Relaxed point defects in Ti3AgN (Cmcm)

Each is one defect in a periodic cell, named by the atoms that it adds and removes. Nearby atoms may have rearranged, and its site needn't be the most stable one. Unless it was free, the lattice is the bulk crystal's, which may come from another functional.

One N vacancy (Ag10N9Ti30), relaxed in r2SCAN:
49
Lattice="-7.6411 -5.5629 0 -15.2821 0 0 -9.1693 0 -8.3722" pbc="T T T"
N -21.38 -0.002 -8.371
N -18.339 -0.001 -8.37
Ti -22.902 -1.334 -8.01
Ti -19.867 -1.322 -8.004
Ti -16.809 -1.319 -8.004
Ti -13.752 -1.318 -8.005
Ti -10.718 -1.329 -8.012
Ti -29.065 -5.167 -6.286
Ti -25.979 -5.151 -6.282
Ti -19.832 -5.158 -6.291
Ti -22.929 -5.148 -6.287
Ag -24.454 -2.802 -6.302
Ag -21.39 -2.828 -6.282
Ag -18.325 -2.826 -6.266
Ag -15.288 -2.827 -6.265
Ag -12.234 -2.83 -6.28
Ti -16.81 -5.162 -6.246
Ti -19.862 -1.321 -4.556
Ti -16.809 -1.299 -4.551
Ti -13.755 -1.311 -4.557
Ti -10.707 -1.333 -4.542
Ti -7.637 -1.344 -4.531
N -25.984 -5.552 -4.186
N -22.921 -5.541 -4.203
N -12.226 0 -4.186
N -9.172 -0.022 -4.169
N -6.108 -0.011 -4.186
Ti -18.338 -4.252 -3.815
Ti -15.283 -4.263 -3.821
Ti -24.456 -4.219 -3.841
Ti -21.386 -4.23 -3.83
Ti -12.231 -4.242 -3.816
Ag -7.639 -2.761 -2.07
Ag -19.858 -2.732 -2.092
Ag -16.804 -2.736 -2.107
Ag -13.768 -2.737 -2.106
Ag -10.703 -2.735 -2.09
Ti -15.282 -0.401 -2.126
Ti -12.26 -0.405 -2.081
Ti -9.164 -0.415 -2.085
Ti -6.114 -0.412 -2.09
Ti -3.027 -0.395 -2.086
Ti -21.374 -4.234 -0.36
Ti -18.34 -4.244 -0.367
Ti -15.283 -4.244 -0.368
Ti -12.225 -4.241 -0.368
Ti -9.191 -4.229 -0.362
N -13.754 -5.562 -0.002
N -10.712 -5.561 -0.001
